Relaxed surfaces of NaRh9O18Cu6 (C2/m)

Miller indices refer to the conventional cell with roughly a = 5.3 Å, b = 9.2 Å, c = 16.8 Å, beta = 96.1°. A slab's termination, or an adsorbate's site, needn't be the most stable one. Unless it was free, the lattice is the bulk crystal's, which may come from another functional.

A (001) slab (12 Cu, 2 Na, 36 O and 18 Rh atoms), relaxed in r2SCAN:
68
Lattice="5.3249 0 0 0.0006 9.2227 0 0 0 31.5746" pbc="T T F"
Na 3.546 3.078 7.666
O 4.427 1.553 9.106
O 1.781 3.078 9.117
O 4.427 4.603 9.107
O 4.44 7.689 9.142
O 1.775 0.008 9.185
O 1.775 6.148 9.186
Rh 5.318 0.002 10.071
Rh 2.658 1.535 10.11
Rh 0.003 3.078 10.105
Rh 2.658 4.621 10.11
Rh 5.318 6.154 10.071
Rh 2.67 7.689 10.077
O 0.879 1.535 11.125
O 3.555 3.078 11.128
O 0.879 4.621 11.125
O 3.555 6.157 11.124
O 0.879 7.689 11.105
O 3.555 9.221 11.123
Cu 0.885 1.531 12.944
Cu 3.557 3.079 12.947
Cu 0.884 4.625 12.945
Cu 3.548 6.158 12.944
Cu 0.881 7.688 12.931
Cu 3.549 9.219 12.943
O 3.549 0.003 14.769
O 0.886 1.541 14.77
O 3.548 3.079 14.773
O 0.884 4.615 14.772
O 3.548 6.151 14.771
O 0.887 7.688 14.763
Rh 1.774 0.003 15.786
Rh 4.436 1.54 15.788
Rh 1.773 3.078 15.79
Rh 4.435 4.615 15.79
Rh 1.773 6.152 15.788
Rh 4.437 7.689 15.785
O 5.323 0.002 16.802
O 2.66 1.54 16.805
O 5.323 3.078 16.806
O 2.66 4.616 16.813
O 5.324 6.153 16.804
O 2.663 7.689 16.804
Cu 5.314 0.002 18.628
Cu 2.661 1.55 18.631
Cu 5.323 3.085 18.632
Cu 2.666 4.616 18.644
Cu 5.324 6.146 18.631
Cu 2.663 7.679 18.63
O 5.316 0.003 20.448
O 2.667 1.546 20.451
O 5.317 3.082 20.452
O 2.668 4.614 20.471
O 5.317 6.146 20.451
O 2.668 7.682 20.45
Rh 3.544 0.003 21.471
Rh 0.888 1.546 21.465
Rh 3.554 3.079 21.505
Rh 0.877 4.614 21.498
Rh 3.554 6.15 21.504
Rh 0.889 7.683 21.465
O 1.771 3.073 22.39
O 4.432 4.614 22.434
O 1.772 6.155 22.39
O 1.765 0.003 22.458
O 4.444 1.528 22.469
O 4.445 7.701 22.469
Na 0.001 0.003 23.91

A (13-2) slab (30 Cu, 5 Na, 90 O and 45 Rh atoms, net moment 0.1 μB), relaxed in r2SCAN with the first 56 atoms held:
170
Lattice="9.2227 0 0 1.5407 17.3318 0 0 0 27.2824" pbc="T T F"
O 3.075 1.895 11.461
O 6.149 1.892 11.462
O 9.223 1.892 11.462
O 3.075 7.781 11.723
O 6.162 7.787 11.744
O 9.211 7.787 11.744
Na 7.688 9.688 12.151
O 3.078 11.595 12.579
O 6.164 11.589 12.558
O 9.213 11.589 12.558
O 1.537 0.149 12.841
O 4.612 0.152 12.84
O 7.686 0.152 12.84
O 1.538 6.097 13.102
O 4.612 6.097 13.102
O 7.687 6.108 13.099
Rh 1.535 12.735 13.176
Rh 4.62 12.735 13.176
Rh 7.689 12.738 13.186
Cu 3.078 15.713 13.309
Cu 6.152 15.719 13.308
Cu 9.226 15.719 13.307
Rh 3.074 1.363 13.438
Rh 6.149 1.363 13.438
Rh 9.223 1.363 13.438
Cu 1.538 4.338 13.568
Cu 4.612 4.338 13.568
Cu 7.686 4.344 13.566
Rh 3.075 7.32 13.69
Rh 6.144 7.322 13.699
Rh 9.229 7.322 13.699
O 3.078 13.949 13.776
O 6.152 13.96 13.774
O 9.226 13.96 13.774
O 1.538 2.573 14.036
O 4.612 2.573 14.035
O 7.686 2.576 14.035
O 1.551 8.468 14.318
O 4.6 8.468 14.318
O 7.687 8.463 14.297
Na 3.076 10.369 14.725
O 1.553 12.27 15.131
O 4.602 12.27 15.131
O 7.689 12.276 15.152
O 3.075 0.834 15.414
O 6.149 0.831 15.415
O 9.223 0.834 15.414
O 3.075 6.789 15.673
O 6.15 6.779 15.676
O 9.224 6.779 15.676
Rh 3.078 13.419 15.76
Rh 6.146 13.416 15.75
Rh 9.232 13.416 15.75
Cu 1.541 16.401 15.881
Cu 4.615 16.401 15.881
Cu 7.689 16.394 15.883
O 6.151 10.391 7.457
O 9.227 10.391 7.457
O 3.077 10.278 7.567
O 3.077 16.141 7.77
O 6.154 16.143 7.77
O 9.226 16.144 7.769
O 1.526 4.74 8.031
O 4.624 4.74 8.031
O 7.686 4.758 8.037
Rh 1.539 11.337 8.067
Rh 4.616 11.336 8.067
Rh 7.689 11.307 8.077
Cu 3.077 14.435 8.343
Cu 6.162 14.435 8.336
Cu 9.217 14.435 8.336
Rh 1.54 17.292 8.291
Rh 4.615 17.29 8.291
Rh 7.69 17.293 8.291
Cu 1.525 3.035 8.594
Cu 4.624 3.035 8.594
Cu 7.687 3.049 8.607
Rh 3.075 5.87 8.592
Rh 6.142 5.907 8.585
Rh 9.231 5.907 8.585
O 3.078 12.631 8.609
O 6.163 12.633 8.603
O 9.214 12.633 8.603
O 1.537 1.23 8.882
O 4.612 1.231 8.882
O 7.686 1.237 8.881
O 7.686 7.023 9.174
O 1.558 7.1 9.156
O 4.592 7.1 9.156
Na 3.076 8.963 9.614
O 1.549 10.922 9.995
O 4.606 10.922 9.996
O 7.689 10.923 10.026
O 1.541 16.827 10.234
O 4.615 16.827 10.234
O 7.689 16.827 10.234
O 3.075 5.424 10.516
O 6.146 5.415 10.501
O 9.227 5.415 10.501
Rh 3.077 12.08 10.605
Rh 6.151 12.081 10.598
Rh 9.227 12.082 10.598
Cu 1.541 15.022 10.608
Cu 4.614 15.022 10.609
Cu 7.689 15.021 10.612
Rh 1.537 0.69 10.849
Rh 4.612 0.691 10.849
Rh 7.686 0.691 10.848
Cu 3.075 3.631 10.887
Cu 6.152 3.622 10.867
Cu 9.22 3.622 10.867
Rh 1.533 6.641 11.123
Rh 4.617 6.641 11.123
Rh 7.686 6.638 11.121
O 1.541 13.288 11.192
O 4.614 13.288 11.192
O 7.689 13.285 11.198
Rh 1.538 2.037 16.026
Rh 4.612 2.037 16.026
Rh 7.686 2.038 16.024
Cu 3.075 5.044 16.258
Cu 6.145 5.039 16.259
Cu 9.228 5.039 16.26
Rh 1.531 7.977 16.284
Rh 4.62 7.977 16.284
Rh 7.687 7.977 16.269
O 1.543 14.635 16.346
O 4.613 14.635 16.347
O 7.689 14.629 16.347
O 3.075 3.236 16.643
O 6.149 3.234 16.64
O 9.223 3.234 16.64
O 3.075 9.114 16.924
O 6.169 9.131 16.902
O 9.204 9.131 16.902
Na 7.688 11.087 17.261
O 3.078 13.017 17.734
O 6.166 12.978 17.729
O 9.213 12.978 17.729
O 1.535 1.5 17.989
O 4.615 1.503 17.989
O 7.685 1.506 17.986
O 7.687 7.414 18.249
O 1.505 7.367 18.259
O 4.646 7.368 18.258
Rh 1.527 14.22 18.283
Rh 4.629 14.219 18.283
Rh 7.689 14.205 18.283
Cu 3.077 17.039 18.299
Cu 6.16 17.044 18.296
Cu 9.22 17.046 18.294
Cu 1.517 5.579 18.542
Cu 4.632 5.58 18.542
Cu 7.687 5.613 18.53
Rh 3.075 2.755 18.59
Rh 6.151 2.763 18.587
Rh 9.221 2.761 18.587
Rh 3.075 8.58 18.832
Rh 6.144 8.676 18.825
Rh 9.23 8.676 18.825
O 6.157 15.343 18.849
O 9.221 15.345 18.848
O 3.078 15.336 18.853
Na 3.075 11.296 19.019
O 1.537 3.888 19.134
O 4.611 3.889 19.134
O 7.687 3.91 19.115
O 1.562 9.645 19.436
O 4.588 9.645 19.436
O 7.687 9.676 19.385

A (101) slab (30 Cu, 5 Na, 90 O and 45 Rh atoms), relaxed in r2SCAN:
170
Lattice="9.2232 0 0 0 18.1982 0 0 0 26.6377" pbc="T T F"
O 0 7.813 7.544
O 3.064 7.797 7.536
O 6.159 7.797 7.536
Rh 1.546 9.024 7.937
Rh 4.612 8.991 7.948
Rh 7.677 9.024 7.937
O 0 1.857 8.045
O 3.074 1.867 8.034
O 6.149 1.867 8.034
Cu 0 6.186 8.318
Cu 3.061 6.172 8.302
Cu 6.162 6.172 8.302
O 3.098 10.295 8.335
O 6.125 10.295 8.335
Rh 1.536 3.074 8.399
Rh 4.612 3.077 8.397
Rh 7.688 3.074 8.399
O 0 10.209 8.372
Na 4.612 12.284 8.635
O 0 14.233 8.603
O 3.104 14.219 8.578
O 6.119 14.219 8.578
Cu 0 0.228 8.825
Cu 3.068 0.245 8.817
Cu 6.155 0.245 8.817
O 0 4.419 8.812
O 3.072 4.415 8.811
O 6.151 4.415 8.811
Rh 1.547 15.304 8.982
Rh 4.612 15.33 9.018
Rh 7.677 15.304 8.982
O 0 16.663 9.32
O 3.06 16.688 9.308
O 6.163 16.688 9.308
O 1.544 8.798 9.903
O 4.612 8.811 9.916
O 7.679 8.798 9.903
O 1.537 2.887 10.385
O 4.612 2.886 10.383
O 7.686 2.887 10.385
Rh 0 10.091 10.353
Rh 3.069 10.099 10.351
Rh 6.154 10.099 10.351
Cu 1.538 7.06 10.476
Cu 4.612 7.073 10.496
Cu 7.685 7.06 10.476
Rh 0 4.152 10.836
Rh 3.075 4.151 10.836
Rh 6.149 4.151 10.836
O 1.522 11.321 10.805
O 4.612 11.311 10.798
O 7.701 11.321 10.805
Cu 1.539 1.146 10.981
Cu 4.612 1.143 10.976
Cu 7.684 1.146 10.981
Na 0 13.234 10.973
O 1.521 15.189 10.951
O 4.612 15.197 10.978
O 7.702 15.189 10.951
O 1.538 5.416 11.282
O 4.612 5.418 11.282
O 7.686 5.416 11.282
Rh 0 16.429 11.379
Rh 3.069 16.424 11.371
Rh 6.154 16.424 11.371
O 1.539 17.705 11.784
O 4.612 17.7 11.781
O 7.684 17.705 11.784
O 0 9.843 12.396
O 3.074 9.836 12.389
O 6.15 9.836 12.389
Rh 1.543 11.128 12.812
Rh 4.612 11.122 12.809
Rh 7.68 11.128 12.812
O 0 3.916 12.886
O 3.074 3.917 12.885
O 6.149 3.917 12.885
Cu 0 8.163 13.072
Cu 3.075 8.157 13.064
Cu 6.148 8.157 13.064
O 0 12.353 13.236
Rh 1.537 5.196 13.319
Rh 4.612 5.196 13.319
Rh 7.686 5.196 13.319
O 3.09 12.362 13.258
O 6.133 12.362 13.258
Na 4.612 14.295 13.318
O 0 16.236 13.401
O 3.09 16.227 13.379
O 6.133 16.227 13.379
Cu 0 2.229 13.566
Cu 3.075 2.234 13.574
Cu 6.148 2.234 13.574
O 0 6.476 13.753
O 3.074 6.474 13.753
O 6.149 6.474 13.753
Rh 1.543 17.461 13.825
Rh 4.612 17.467 13.828
Rh 7.68 17.461 13.825
O 0 0.548 14.241
O 3.074 0.555 14.249
O 6.15 0.555 14.249
O 1.539 10.884 14.853
O 4.612 10.89 14.857
O 7.684 10.884 14.853
Rh 0 12.161 15.258
Rh 3.069 12.166 15.266
Rh 6.154 12.166 15.266
O 1.538 4.976 15.356
O 4.612 4.974 15.357
O 7.686 4.976 15.356
Cu 1.539 9.245 15.657
Cu 4.612 9.248 15.661
Cu 7.684 9.245 15.657
O 1.521 13.402 15.685
O 4.612 13.393 15.659
O 7.702 13.402 15.685
Na 0 15.355 15.663
Rh 0 6.24 15.802
Rh 3.075 6.24 15.802
Rh 6.149 6.24 15.802
O 1.522 17.268 15.833
O 4.612 17.278 15.839
O 7.701 17.268 15.833
Cu 4.612 3.319 16.141
Cu 1.538 3.332 16.162
Cu 7.685 3.332 16.162
Rh 0 0.3 16.284
Rh 3.069 0.292 16.286
Rh 6.154 0.292 16.286
O 1.537 7.505 16.253
O 4.612 7.506 16.255
O 7.686 7.505 16.253
O 1.544 1.593 16.735
O 4.612 1.58 16.721
O 7.679 1.593 16.735
O 0 11.928 17.317
O 3.06 11.903 17.329
O 6.163 11.903 17.329
Rh 4.612 13.26 17.618
Rh 1.547 13.287 17.654
Rh 7.677 13.287 17.654
O 0 5.972 17.827
O 3.072 5.976 17.827
O 6.151 5.976 17.827
Cu 3.068 10.147 17.82
Cu 6.155 10.147 17.82
Cu 0 10.164 17.812
O 0 14.359 18.032
Na 4.612 16.306 18.002
O 3.104 14.372 18.058
O 6.119 14.372 18.058
Rh 1.536 7.318 18.239
Rh 4.612 7.315 18.241
Rh 7.688 7.318 18.239
O 3.098 0.096 18.302
O 6.125 0.096 18.302
O 0 0.182 18.265
Cu 0 4.206 18.32
Cu 3.061 4.22 18.336
Cu 6.162 4.22 18.336
O 0 8.536 18.593
O 3.074 8.526 18.604
O 6.149 8.526 18.604
Rh 1.546 1.367 18.7
Rh 4.612 1.4 18.689
Rh 7.677 1.367 18.7
O 0 2.578 19.093
O 3.064 2.594 19.102
O 6.159 2.594 19.102

A (13-1) slab (24 Cu, 4 Na, 72 O and 36 Rh atoms), relaxed in r2SCAN:
136
Lattice="9.2227 0 0 -3.0708 16.8482 0 0 0 26.674" pbc="T T F"
O 0.009 10.278 7.596
O 6.151 10.277 7.596
O 3.079 10.045 7.799
Rh -1.532 11.123 8.32
Rh 1.544 11.126 8.319
Rh 4.615 11.124 8.319
O 3.076 15.946 8.656
O 6.154 15.949 8.655
O 0.002 15.951 8.654
O -0.004 12.362 9.017
O 3.08 12.353 9.013
O 6.162 12.361 9.018
Cu -0.006 14.182 8.982
Cu 3.077 14.176 8.985
Cu 6.165 14.18 8.984
Rh 1.537 0.161 9.341
Rh 4.611 0.159 9.341
Rh 7.685 0.156 9.341
O -0.008 4.909 9.745
O 3.071 4.919 9.74
O 6.151 4.909 9.744
Na 3.077 8.807 9.845
O -0.002 1.322 10.116
O 3.074 1.327 10.115
O 6.149 1.321 10.115
Cu -0.008 3.146 10.076
Cu 6.151 3.146 10.076
Cu 3.072 3.154 10.072
O -1.531 10.489 10.203
O 1.54 10.505 10.19
O 4.619 10.503 10.191
Rh 1.52 5.947 10.466
Rh 4.622 5.947 10.465
Rh 7.682 5.961 10.469
Rh 0.002 11.572 10.926
Rh 3.08 11.584 10.932
Rh 6.157 11.57 10.926
O -0.018 7.073 11.212
O 3.071 7.052 11.195
O 6.161 7.073 11.211
O -1.533 16.288 11.206
O 1.539 16.29 11.206
O 4.614 16.289 11.207
Cu -1.533 14.457 11.287
Cu 1.538 14.462 11.286
Cu 4.619 14.461 11.288
O -1.532 12.679 11.675
O 1.537 12.687 11.673
O 4.622 12.686 11.673
Rh 0 0.528 11.99
Rh 3.074 0.53 11.989
Rh 6.148 0.529 11.989
Na -1.537 8.95 12.061
O 1.539 5.235 12.312
O 4.604 5.235 12.31
O 7.683 5.236 12.312
Cu 1.534 3.412 12.371
Cu 4.609 3.412 12.372
Cu 7.684 3.412 12.379
O 1.536 1.627 12.756
O 4.611 1.627 12.755
O 7.685 1.626 12.756
O -0.01 10.835 12.812
O 3.08 10.843 12.827
O 6.17 10.834 12.813
Rh 0.005 6.354 13.092
Rh 3.071 6.353 13.087
Rh 6.138 6.354 13.091
Rh -1.531 11.893 13.584
Rh 1.535 11.892 13.58
Rh 4.625 11.892 13.581
O 7.683 7.403 13.845
O 1.55 7.411 13.859
O 4.593 7.412 13.859
O 0.003 16.619 13.915
O 3.077 16.62 13.915
O 6.152 16.618 13.916
Cu 0.005 14.834 14.3
Cu 3.079 14.834 14.292
Cu 6.154 14.834 14.299
O 0.001 13.011 14.36
O 3.08 13.01 14.36
O 6.159 13.011 14.361
Na 3.077 9.296 14.611
Rh 1.537 0.868 14.682
Rh 4.611 0.87 14.681
Rh 7.685 0.869 14.681
O 0.002 5.559 14.999
O 3.072 5.567 14.996
O 6.14 5.56 14.999
Cu 0.001 3.784 15.385
Cu 3.073 3.789 15.385
Cu 6.143 3.785 15.384
O 0 1.956 15.465
O 3.073 1.958 15.465
O 6.148 1.957 15.464
O -1.531 11.194 15.476
O 1.558 11.173 15.46
O 4.602 11.173 15.46
Rh 1.538 6.674 15.746
Rh 4.606 6.676 15.746
Rh 7.683 6.662 15.74
Rh 0.02 12.299 16.206
Rh 3.08 12.285 16.203
Rh 6.141 12.299 16.207
O 0 7.741 16.481
O 6.144 7.743 16.481
O 3.071 7.757 16.469
O 1.537 0.071 16.556
O 4.613 0.076 16.555
O 7.685 0.077 16.556
Cu -1.532 15.092 16.599
Cu 1.548 15.1 16.595
Cu 4.611 15.101 16.596
Na -1.537 9.44 16.827
O -1.531 13.327 16.932
O 1.548 13.338 16.927
O 4.612 13.338 16.927
Rh 0 1.239 17.33
Rh 3.074 1.237 17.329
Rh 6.148 1.242 17.33
Cu 1.545 4.064 17.689
Cu 4.598 4.065 17.688
Cu 7.686 4.069 17.686
O 1.543 5.884 17.654
O 4.601 5.885 17.653
O 7.683 5.893 17.658
O 1.538 2.294 18.017
O 4.609 2.296 18.016
O 7.686 2.3 18.015
Rh -0.004 7.12 18.353
Rh 3.072 7.122 18.352
Rh 6.147 7.121 18.353
O 7.684 8.201 18.872
O 1.531 7.967 19.076
O 4.612 7.967 19.076

A (100) slab (24 Cu, 4 Na, 72 O and 36 Rh atoms), relaxed in r2SCAN:
136
Lattice="9.2232 0 0 0 16.8488 0 0 0 26.6701" pbc="T T F"
O 3.071 10.294 7.585
O 6.152 10.294 7.585
O 0 10.066 7.784
Rh 1.536 11.143 8.308
Rh 4.612 11.139 8.309
Rh 7.688 11.143 8.308
O 0 15.965 8.652
O 3.074 15.967 8.651
O 6.149 15.967 8.651
O 0 12.37 9.003
O 3.083 12.378 9.007
O 6.14 12.378 9.007
Cu 0 14.194 8.979
Cu 3.082 14.198 8.976
Cu 6.141 14.198 8.976
Rh 1.537 0.174 9.34
Rh 4.612 0.173 9.341
Rh 7.686 0.174 9.34
O 0 4.93 9.741
O 3.079 4.919 9.746
O 6.144 4.919 9.746
Na 0 8.816 9.845
O 0 1.339 10.116
O 3.074 1.334 10.119
O 6.149 1.334 10.119
Cu 0 3.165 10.074
Cu 3.078 3.157 10.08
Cu 6.145 3.157 10.08
O 1.538 10.518 10.177
O 4.612 10.502 10.191
O 7.685 10.518 10.177
Rh 1.551 5.957 10.468
Rh 4.612 5.97 10.472
Rh 7.672 5.957 10.468
Rh 0 11.597 10.921
Rh 3.077 11.583 10.914
Rh 6.146 11.583 10.914
O 0 7.061 11.201
O 3.09 7.08 11.219
O 6.133 7.08 11.219
O 1.537 16.3 11.202
O 4.612 16.296 11.204
O 7.687 16.3 11.202
Cu 1.539 14.472 11.277
Cu 4.612 14.466 11.278
Cu 7.684 14.472 11.277
O 1.543 12.697 11.663
O 4.612 12.688 11.666
O 7.68 12.697 11.663
Rh 0 0.538 11.989
Rh 3.075 0.534 11.991
Rh 6.149 0.534 11.991
Na 4.612 8.958 12.064
O 1.533 5.239 12.311
O 4.612 5.239 12.313
O 7.691 5.239 12.311
Cu 1.538 3.416 12.369
Cu 4.612 3.415 12.379
Cu 7.685 3.416 12.369
O 1.538 1.632 12.759
O 4.612 1.629 12.761
O 7.685 1.632 12.759
O 3.089 10.842 12.799
O 6.134 10.842 12.799
O 0 10.85 12.813
Rh 0 6.353 13.09
Rh 3.067 6.353 13.095
Rh 6.156 6.353 13.095
Rh 1.545 11.897 13.57
Rh 4.612 11.897 13.574
Rh 7.679 11.897 13.57
O 1.522 7.409 13.865
O 4.612 7.4 13.851
O 7.701 7.409 13.865
O 0 16.622 13.912
O 3.074 16.619 13.915
O 6.15 16.619 13.915
Cu 0 14.835 14.29
Cu 3.073 14.835 14.3
Cu 6.15 14.835 14.3
O 0 13.012 14.352
O 3.079 13.011 14.353
O 6.144 13.011 14.353
Na 0 9.293 14.599
Rh 1.537 0.868 14.683
Rh 4.612 0.864 14.685
Rh 7.686 0.868 14.683
O 0 5.563 14.998
O 3.069 5.554 15.001
O 6.154 5.554 15.001
Cu 0 3.785 15.391
Cu 3.073 3.779 15.392
Cu 6.15 3.779 15.392
O 1.522 11.17 15.445
O 7.701 11.17 15.445
O 0 1.955 15.47
O 3.075 1.951 15.471
O 6.148 1.951 15.471
O 4.612 11.189 15.463
Rh 1.535 6.668 15.75
Rh 4.612 6.654 15.743
Rh 7.689 6.668 15.75
Rh 0 12.28 16.192
Rh 3.061 12.292 16.196
Rh 6.163 12.292 16.196
O 0 7.749 16.473
O 3.073 7.733 16.486
O 6.15 7.733 16.486
O 1.537 0.068 16.555
O 4.612 0.063 16.557
O 7.686 0.068 16.555
Cu 1.533 15.093 16.589
Cu 4.612 15.085 16.595
Cu 7.69 15.093 16.589
Na 4.612 9.435 16.82
O 1.532 13.33 16.919
O 4.612 13.319 16.923
O 7.691 13.33 16.919
Rh 0 1.229 17.332
Rh 3.075 1.228 17.334
Rh 6.148 1.228 17.334
Cu 1.529 4.054 17.693
Cu 4.612 4.057 17.689
Cu 7.694 4.054 17.693
O 1.529 5.874 17.658
O 4.612 5.881 17.661
O 7.695 5.874 17.658
O 1.537 2.285 18.021
O 4.612 2.287 18.021
O 7.686 2.285 18.021
Rh 0 7.114 18.355
Rh 3.076 7.11 18.356
Rh 6.147 7.11 18.356
O 4.612 8.187 18.879
O 1.54 7.959 19.077
O 7.683 7.959 19.077

A (13-2) slab (30 Cu, 5 Na, 90 O and 45 Rh atoms, net moment 1.6 μB), relaxed in r2SCAN with the first 62 atoms held:
170
Lattice="9.2227 0 0 1.5407 17.3318 0 0 0 27.689" pbc="T T F"
O 3.075 3.257 11.461
O 6.149 3.254 11.462
O 9.223 3.254 11.462
O 3.075 9.144 11.723
O 6.162 9.15 11.744
O 9.211 9.15 11.744
Na 7.688 11.051 12.151
O 3.078 12.957 12.579
O 6.165 12.952 12.558
O 9.214 12.952 12.558
O 1.538 1.512 12.841
O 4.612 1.515 12.84
O 7.686 1.515 12.84
O 1.538 7.46 13.102
O 4.613 7.46 13.102
O 7.687 7.471 13.099
Rh 1.535 14.098 13.176
Rh 4.621 14.098 13.176
Rh 7.689 14.1 13.186
Cu 3.078 17.076 13.309
Cu 6.153 17.082 13.308
Cu 9.227 17.082 13.307
Rh 3.075 2.725 13.438
Rh 6.149 2.726 13.438
Rh 9.223 2.725 13.438
Cu 1.538 5.701 13.568
Cu 4.612 5.701 13.568
Cu 7.687 5.707 13.566
Rh 3.076 8.682 13.69
Rh 6.144 8.685 13.699
Rh 9.23 8.685 13.699
O 3.078 15.312 13.776
O 6.152 15.323 13.774
O 9.226 15.323 13.774
O 1.538 3.936 14.036
O 4.612 3.936 14.035
O 7.686 3.939 14.035
O 1.551 9.831 14.318
O 4.6 9.831 14.318
O 7.687 9.825 14.297
Na 3.077 11.732 14.725
O 1.554 13.633 15.131
O 4.603 13.633 15.131
O 7.689 13.639 15.152
O 3.075 2.196 15.414
O 6.149 2.193 15.415
O 9.224 2.197 15.414
O 6.15 8.141 15.676
O 9.224 8.141 15.676
O 3.076 8.152 15.673
Rh 3.078 14.782 15.76
Rh 6.147 14.779 15.75
Rh 9.232 14.779 15.75
Cu 3.075 0.431 15.881
Cu 6.149 0.425 15.883
Cu 9.224 0.432 15.881
Rh 1.538 3.407 16.012
Rh 4.612 3.407 16.012
Rh 7.686 3.407 16.011
Cu 3.076 6.388 16.14
Cu 6.149 6.382 16.142
Cu 9.224 6.382 16.142
O 9.185 11.718 7.532
O 3.036 11.695 7.56
O 1.542 0.19 7.753
O 4.617 0.156 7.781
O 7.692 0.195 7.75
O 1.525 6.106 8.028
O 4.621 6.102 8.028
O 7.685 6.122 8.034
Rh 7.653 12.592 8.132
Rh 1.498 12.734 8.074
Rh 4.562 12.729 8.097
Rh 3.082 1.322 8.292
Rh 6.151 1.324 8.291
Rh 9.227 1.338 8.285
Cu 3.115 15.817 8.326
Cu 6.161 15.765 8.328
Cu 9.225 15.83 8.339
Cu 1.532 4.402 8.593
Cu 4.623 4.397 8.594
Cu 7.683 4.415 8.606
Rh 3.074 7.235 8.591
Rh 6.139 7.268 8.585
Rh 9.229 7.271 8.584
O 6.147 13.939 8.552
O 3.081 14.024 8.62
O 9.212 14.051 8.634
O 1.548 2.598 8.882
O 4.616 2.592 8.886
O 7.685 2.603 8.88
O 7.683 8.392 9.17
O 1.556 8.465 9.155
O 4.591 8.473 9.152
Na 3.017 10.336 9.64
O 1.552 12.295 10.005
O 4.604 12.264 10.003
O 7.706 12.237 10.087
O 3.076 0.857 10.234
O 6.149 0.855 10.234
O 9.226 0.863 10.227
O 3.076 6.788 10.515
O 6.145 6.78 10.502
O 9.225 6.778 10.5
Rh 3.078 13.445 10.617
Rh 6.153 13.417 10.598
Rh 9.226 13.446 10.603
Cu 1.547 16.392 10.602
Cu 4.627 16.382 10.606
Cu 7.677 16.379 10.61
Rh 1.54 2.054 10.848
Rh 7.686 2.054 10.847
Rh 4.613 2.053 10.85
Cu 3.076 4.994 10.884
Cu 6.152 4.986 10.866
Cu 9.219 4.985 10.865
Rh 1.532 8.002 11.123
Rh 4.617 8.006 11.121
Rh 7.686 8.002 11.119
O 4.626 14.647 11.184
O 7.679 14.639 11.191
O 1.545 14.662 11.193
Rh 1.53 9.343 16.278
Rh 4.617 9.344 16.278
Rh 7.685 9.344 16.269
O 4.615 15.995 16.343
O 7.689 15.99 16.341
O 1.541 16.005 16.372
O 3.076 4.605 16.609
O 6.149 4.602 16.609
O 9.223 4.603 16.606
O 3.07 10.49 16.873
O 6.165 10.504 16.884
O 9.205 10.501 16.89
Na 7.681 12.457 17.256
O 3.09 14.325 17.72
O 6.179 14.338 17.731
O 9.219 14.314 17.713
O 1.531 2.879 17.978
O 4.614 2.874 17.978
O 7.693 2.88 17.977
Cu 1.475 1.075 18.239
Cu 7.767 1.078 18.247
Cu 4.617 1.074 18.268
O 1.51 8.771 18.266
O 4.625 8.776 18.272
O 7.671 8.808 18.263
Rh 4.631 15.563 18.265
Rh 7.706 15.561 18.266
Rh 1.547 15.45 18.419
Cu 1.529 6.981 18.54
Cu 4.62 6.983 18.539
Cu 7.674 7.007 18.533
Rh 3.075 4.14 18.562
Rh 6.151 4.145 18.561
Rh 9.222 4.152 18.56
Rh 3.068 10.035 18.79
Rh 6.129 10.092 18.813
Rh 9.216 10.072 18.819
O 3.068 16.7 18.779
O 6.161 16.7 18.813
O 9.268 16.699 18.78
O 1.541 5.279 19.097
O 4.612 5.277 19.092
O 7.683 5.296 19.083
O 1.548 11.045 19.409
O 4.571 11.098 19.386
O 7.677 11.095 19.355
Na 2.967 12.843 19.447
O 1.623 14.657 19.993
